Relaxed structures: In0.1875Al0.8125P0.4375Sb0.5625/InP on InP(001)

Each layer is strained to the substrate's lattice, and an alloy is one quasirandom cell.

Bulk In0.1875Al0.8125P0.4375Sb0.5625, strained in its (001) plane (13 Al, 3 In, 7 P and 9 Sb atoms), relaxed in r2SCAN+rVV10:
32
Lattice="8.3226 0 0 0 8.3226 0 0 0 11.8796" pbc="T T T"
In 8.3 4.013 0.591
Al 0.12 0.127 0.796
Al 4.167 4.201 0.789
Al 3.984 8.321 0.972
Sb 6.261 0.032 2.275
P 2.01 0.062 2.311
Sb 2.086 4.136 2.391
Sb 6.223 4.124 2.424
Al 1.936 6.443 3.726
Al 2.075 1.906 3.867
Al 6.41 6.31 3.853
Al 6.229 1.993 3.991
P 0.018 1.911 5.172
P 4.134 1.955 5.239
Sb 4.154 6.291 5.232
P 0.034 6.432 5.172
In 0.004 4.173 6.404
Al 4.173 3.962 6.523
Al 0.003 0.015 6.654
Al 4.177 0.121 6.785
P 2.062 8.307 7.963
P 6.28 0.058 8.05
Sb 2.138 4.203 8.099
Sb 6.208 4.106 8.188
Al 2.108 6.45 9.428
Al 6.215 6.457 9.474
In 1.975 1.921 9.62
Al 6.383 1.86 9.642
Sb 0.025 6.389 11.015
P 8.253 1.879 11.1
Sb 4.131 6.346 11.116
Sb 4.239 2.016 11.211

A superlattice of the two layers (20 Al, 28 In, 35 P and 13 Sb atoms), relaxed in r2SCAN:
96
Lattice="8.3226 0 0 0 8.3226 0 0 0 35.4791" pbc="T T T"
In 0.014 4.112 0.748
Al 0.153 0.023 0.79
Al 4.008 0 0.83
Al 4.14 4.16 0.778
Sb 6.252 0.033 2.216
P 2.07 0.028 2.27
Sb 6.175 4.121 2.446
Sb 2.145 4.139 2.475
Al 6.384 6.33 3.838
Al 1.981 6.459 3.75
Al 2.091 1.866 3.854
Al 6.232 1.97 3.973
P 0.031 6.436 5.146
P 0.024 1.897 5.157
P 4.144 1.938 5.243
Sb 4.172 6.297 5.276
In 0.005 4.171 6.396
Al 4.179 3.949 6.531
Al 0.003 0.009 6.648
Al 4.182 0.125 6.809
P 2.058 8.308 7.969
P 6.287 0.06 8.059
Sb 2.138 4.202 8.106
Sb 6.212 4.102 8.199
Al 2.106 6.458 9.44
Al 6.217 6.463 9.482
In 1.979 1.917 9.637
Al 6.383 1.852 9.655
Sb 0.021 6.402 11.029
P 8.25 1.864 11.113
Sb 4.133 6.378 11.13
Sb 4.244 1.997 11.239
In 8.284 4.01 12.449
Al 4.162 4.213 12.642
Al 0.107 0.13 12.713
Al 3.992 8.322 12.924
P 1.986 0.073 14.247
Sb 2.078 4.14 14.223
Sb 6.28 0.036 14.258
Sb 6.211 4.139 14.274
Al 1.894 6.404 15.602
Al 2.064 1.969 15.766
Al 6.44 6.257 15.785
Al 6.215 2.071 15.908
Sb 4.122 6.276 17.045
P 4.11 2.038 17.107
P 0.015 2.069 17.086
P 0.058 6.275 17.122
In 0.003 0.029 18.642
In 0.039 4.149 18.598
In 4.112 4.054 18.68
In 4.147 0.098 18.76
P 6.258 4.142 20.087
P 2.043 0.028 20.182
P 6.267 0.027 20.159
P 2.052 4.138 20.169
In 6.269 2.104 21.636
In 2.073 6.242 21.621
In 6.239 6.227 21.588
In 2.047 2.085 21.676
P 4.167 2.086 23.101
P 4.164 6.24 23.088
P 8.31 6.238 23.096
P 8.309 2.086 23.156
In 4.16 4.165 24.583
In 8.318 4.178 24.602
In 4.162 8.321 24.579
In 8.316 8.308 24.598
P 2.081 4.165 26.068
P 6.237 4.165 26.068
P 2.082 8.318 26.073
P 6.235 8.318 26.072
In 6.244 2.083 27.544
In 6.244 6.238 27.549
In 2.076 2.086 27.553
In 2.077 6.235 27.558
P 4.167 2.094 29.023
P 8.315 2.085 29.039
P 4.168 6.222 29.02
P 8.315 6.235 29.04
In 4.186 4.162 30.528
In 8.3 4.16 30.537
In 4.167 8.314 30.462
In 8.319 8.321 30.515
P 2.108 8.312 31.946
P 2.087 4.166 31.976
P 6.216 8.313 31.97
P 6.238 4.163 32.067
In 2.118 2.069 33.414
In 2.098 6.248 33.443
In 6.21 2.028 33.497
In 6.225 6.288 33.52
P 0.043 1.948 34.871
P 0.038 6.347 34.942
P 4.122 2.067 35.017
P 4.122 6.253 35.025
